Relaxed structures: Rb5PF2

In Rb5PF2, every F atom was replaced by Cl, Br or I. Each began in the structure of Rb5PF2, and the atoms and the lattice relaxed within its symmetry.

Rb5PF2 (P4/mmm), unstable to distortion according to a learned potential, relaxed in PBEsol (GPAW):
{"group": "P4/mmm", "cell": {"a": 5.446, "c": 10.142}, "sites": [["F", "2h", 0.5, 0.5, 0.2353], ["P", "1b", 0, 0, 0.5], ["Rb", "1d", 0.5, 0.5, 0.5], ["Rb", "4i", 0, 0.5, 0.2736]]}

Rb5PCl2 (P4/mmm), unstable to distortion according to a learned potential, relaxed in PBEsol (GPAW):
{"group": "P4/mmm", "cell": {"a": 5.904, "c": 12.668}, "sites": [["Cl", "2h", 0.5, 0.5, 0.2458], ["P", "1b", 0, 0, 0.5], ["Rb", "1d", 0.5, 0.5, 0.5], ["Rb", "4i", 0, 0.5, 0.3262]]}

Rb5PBr2 (P4/mmm), unstable to distortion according to a learned potential, relaxed in PBEsol (GPAW):
{"group": "P4/mmm", "cell": {"a": 6.014, "c": 13.05}, "sites": [["Br", "2h", 0.5, 0.5, 0.2376], ["P", "1b", 0, 0, 0.5], ["Rb", "1d", 0.5, 0.5, 0.5], ["Rb", "4i", 0, 0.5, 0.3327]]}
